Relaxed surfaces of ZnTcO3F3 (P21)

Miller indices refer to the conventional cell with roughly a = 5.2 Å, b = 5.4 Å, c = 7.4 Å, beta = 90.3°. A slab's termination, or an adsorbate's site, needn't be the most stable one. Unless it was free, the lattice is the bulk crystal's, which may come from another functional.

A (001) slab (12 F, 12 O, 4 Tc and 4 Zn atoms), relaxed in r2SCAN+rVV10:
32
Lattice="5.0164 0 0 0 5.3255 0 0 0 29.0577" pbc="T T F"
O 4.239 2.542 7.154
O 2.163 1.579 8.496
O 2.639 4.198 8.464
Tc 3.454 2.696 8.613
Zn 1.157 0.009 9.296
F 4.597 1.145 9.336
F 0.095 3.699 9.299
F 3.181 2.79 10.65
F 2.018 0.148 11.003
F 4.974 0.959 12.24
F 0.537 3.823 12.214
Zn 3.984 2.657 12.419
Tc 1.608 0.037 12.988
O 2.356 1.563 13.135
O 2.928 4.296 13.124
O 0.823 5.189 14.485
O 4.537 2.526 14.573
O 2.432 1.633 15.934
O 3.004 4.226 15.922
Tc 3.752 2.7 16.07
Zn 1.376 5.32 16.639
F 4.823 1.16 16.844
F 0.386 3.622 16.818
F 3.342 2.81 18.054
F 2.179 0.127 18.408
F 0.763 3.808 19.722
F 0.249 1.036 19.759
Zn 4.203 2.672 19.761
Tc 1.906 0.034 20.444
O 2.721 1.536 20.594
O 3.197 4.241 20.562
O 1.121 5.205 21.904

A (10-2) slab (24 F, 24 O, 8 Tc and 8 Zn atoms), relaxed in r2SCAN+rVV10:
64
Lattice="5.3255 0 0 0 12.5882 0 0 0 28.2407" pbc="T T F"
O 5.08 5.325 7.227
F 1.06 3.264 8.239
F 2.789 0.815 8.842
Tc 0.044 4.93 8.808
F 3.91 3.523 8.87
O 1.565 5.66 9.157
Zn 2.309 2.645 9.595
O 4.294 5.915 9.69
O 1.843 11.056 9.783
O 5.124 8.939 10.197
O 4.336 11.78 10.296
Tc 2.752 12.266 10.473
F 1.137 1.17 10.553
F 0.521 3.736 10.59
Zn 2.616 6.26 10.821
F 3.552 1.751 10.985
F 0.925 6.971 11.429
F 2.862 4.492 11.574
Zn 5.287 2.229 11.764
F 3.688 7.507 11.805
Tc 0.001 8.768 11.841
O 1.547 9.446 12.122
O 2.466 12.109 12.171
O 4.297 9.958 12.511
O 1.664 2.632 12.886
O 5.161 0.511 13.015
O 4.246 3.149 13.26
F 1.169 5.088 13.478
Zn 2.633 10.479 13.528
Tc 2.695 3.809 13.558
F 0.077 7.813 13.63
F 3.594 5.569 13.829
F 0.931 11.085 14.412
F 2.74 8.841 14.611
Tc 0.033 0.258 14.682
Zn 5.296 6.176 14.713
F 3.832 11.567 14.762
O 1.583 0.918 14.981
O 2.499 3.556 15.226
O 4.327 1.435 15.354
O 1.634 6.697 15.73
O 5.128 4.546 16.07
O 4.21 7.209 16.118
Tc 2.664 7.886 16.399
F 1.026 9.147 16.435
Zn 2.624 1.837 16.477
F 0.2 12.163 16.666
F 3.587 9.684 16.812
F 0.89 2.316 17.255
Zn 5.279 10.395 17.419
F 3.184 0.331 17.651
F 3.799 2.897 17.688
Tc 0.089 4.389 17.768
O 1.673 4.875 17.945
O 2.461 7.716 18.044
O 4.506 5.599 18.458
Zn 4.972 1.421 18.645
O 1.631 10.74 18.551
O 4.228 10.995 19.084
F 1.247 0.544 19.371
F 0.126 3.252 19.399
Tc 2.707 11.725 19.432
F 3.723 0.803 20.002
O 2.417 11.329 21.013

A (10-1) slab (18 F, 18 O, 6 Tc and 6 Zn atoms), relaxed in r2SCAN+rVV10:
48
Lattice="5.3255 0 0 0 9.0136 0 0 0 26.3345" pbc="T T F"
O 5.015 0.488 7.595
F 2.792 4.816 7.744
O 1.965 2.277 7.864
F 0.93 7.192 7.867
F 3.823 7.317 8.65
O 4.41 2.887 8.668
Tc 2.801 3.234 8.935
Zn 2.212 6.28 9.021
Tc 0.003 8.625 8.963
O 1.562 0.119 9.474
F 1.133 4.542 9.481
F 3.522 5.034 10.103
O 4.329 0.306 10.16
F 0.534 6.932 10.283
O 2.487 2.529 10.483
Zn 5.274 5.161 10.985
Zn 2.608 0.599 11.231
O 5.166 3.208 11.67
F 2.768 7.671 11.679
F 0.909 0.859 12.217
O 1.655 5.345 12.167
F 3.778 1.222 12.732
O 4.224 5.75 12.655
Tc 0.014 2.397 13.161
Tc 2.676 6.265 13.174
F 1.115 7.441 13.602
O 1.561 2.912 13.68
F 3.572 7.804 14.117
O 4.318 3.317 14.167
F 0.105 0.992 14.655
O 2.504 5.454 14.665
Zn 5.271 8.063 15.103
Zn 2.611 3.501 15.35
O 5.15 6.134 15.851
F 3.197 1.731 16.051
F 0.859 3.628 16.232
O 1.667 8.356 16.174
F 3.796 4.12 16.853
O 4.225 8.543 16.861
Zn 4.875 2.382 17.314
Tc 2.666 0.038 17.371
Tc 0.138 5.428 17.4
F 1.16 1.345 17.685
O 1.747 5.776 17.666
F 3.593 1.471 18.467
O 4.627 6.385 18.471
F 0.129 3.846 18.59
O 2.352 8.175 18.739

A (001) slab (18 F, 18 O, 6 Tc and 6 Zn atoms), relaxed in r2SCAN+rVV10 with the first 18 atoms held:
48
Lattice="5.0164 0 0 0 5.3255 0 0 0 36.4284" pbc="T T F"
O 0.842 5.181 14.467
O 4.518 2.518 14.591
O 3.025 4.243 15.948
O 2.403 1.669 15.957
Tc 3.745 2.705 16.099
Zn 1.342 5.315 16.549
F 4.794 1.132 16.823
F 0.414 3.598 16.793
F 3.41 2.812 18.094
F 2.122 0.149 18.335
F 0.101 0.935 19.636
F 0.738 3.795 19.605
Zn 4.19 2.652 19.88
Tc 1.787 0.042 20.33
O 2.507 1.58 20.48
O 3.129 4.331 20.472
O 1.014 5.181 21.838
O 4.69 2.518 21.961
O 4.273 2.536 7.162
O 2.195 1.579 8.506
O 2.68 4.197 8.472
Tc 3.49 2.693 8.623
Zn 1.19 0.004 9.288
F 4.629 1.133 9.338
F 0.138 3.689 9.301
F 3.229 2.785 10.66
F 2.049 0.145 10.999
F 5.001 0.956 12.232
F 0.573 3.816 12.208
Zn 4.022 2.655 12.444
Tc 1.64 0.037 12.975
O 2.375 1.567 13.131
O 2.965 4.305 13.121
O 2.567 1.642 23.307
O 3.157 4.23 23.297
Tc 3.892 2.7 23.453
Zn 1.51 5.317 23.985
F 4.959 1.154 24.22
F 0.531 3.619 24.197
F 3.483 2.808 25.429
F 2.303 0.122 25.769
F 0.378 1.026 27.127
Zn 4.342 2.667 27.14
F 0.903 3.795 27.09
Tc 2.042 0.03 27.805
O 3.337 4.242 27.923
O 2.852 1.534 27.956
O 1.259 5.199 29.266

A (10-1) slab (30 F, 30 O, 10 Tc and 10 Zn atoms), relaxed in r2SCAN+rVV10 with the first 32 atoms held:
80
Lattice="5.3255 0 0 0 9.0136 0 0 0 34.5386" pbc="T T F"
Tc 0.042 2.434 13.2
F 1.132 7.424 13.575
O 1.58 2.972 13.702
F 3.598 7.766 14.113
O 4.331 3.323 14.216
F 0.149 0.996 14.622
O 2.518 5.44 14.634
Zn 5.315 8.1 15.012
Zn 2.652 3.45 15.424
F 2.812 1.54 15.814
O 5.181 6.11 15.802
O 1.669 8.227 16.221
F 0.935 3.784 16.323
O 4.243 8.578 16.734
F 3.795 4.126 16.861
Tc 2.705 0.102 17.237
Tc 0.042 5.322 17.302
F 1.132 1.298 17.677
O 1.58 5.859 17.804
F 3.598 1.64 18.216
O 4.331 6.211 18.318
F 0.149 3.883 18.724
O 2.518 8.327 18.736
Zn 5.315 1.974 19.114
Zn 2.652 6.337 19.526
F 2.812 4.428 19.916
O 5.181 8.998 19.904
O 1.669 2.101 20.323
F 0.935 6.671 20.425
O 4.243 2.452 20.836
F 3.795 7.013 20.964
Tc 2.705 2.989 21.339
O 5.048 0.495 7.613
F 2.832 4.802 7.716
O 2.009 2.258 7.853
F 0.968 7.208 7.858
F 3.857 7.32 8.64
O 4.448 2.883 8.669
Tc 2.836 3.228 8.92
Zn 2.249 6.273 8.979
Tc 0.035 8.627 8.978
F 1.162 4.541 9.445
O 1.591 0.122 9.494
F 3.548 5.038 10.076
O 4.356 0.298 10.175
F 0.562 6.924 10.271
O 2.514 2.541 10.473
Zn 5.305 5.144 10.951
Zn 2.642 0.618 11.25
O 5.176 3.234 11.702
F 2.798 7.671 11.691
O 1.689 5.327 12.128
F 0.95 0.906 12.226
O 4.259 5.728 12.638
F 3.806 1.243 12.743
Tc 2.708 6.238 13.141
Tc 0.045 8.2 21.397
F 1.143 4.181 21.796
O 1.596 8.709 21.901
F 3.613 4.517 22.312
O 4.351 0.097 22.41
O 2.513 2.19 22.836
F 0.135 6.766 22.848
Zn 5.305 4.805 23.288
Zn 2.642 0.279 23.587
O 5.177 2.882 24.065
F 3.224 7.513 24.267
O 1.693 5.125 24.363
F 0.886 0.385 24.462
O 4.254 5.301 25.044
F 3.825 0.883 25.094
Tc 0.173 2.195 25.618
Tc 2.698 5.811 25.561
Zn 4.911 8.165 25.56
O 1.785 2.54 25.87
F 1.194 7.117 25.898
O 4.672 3.165 26.686
F 3.63 7.229 26.68
F 0.169 0.621 26.822
O 2.385 4.928 26.926
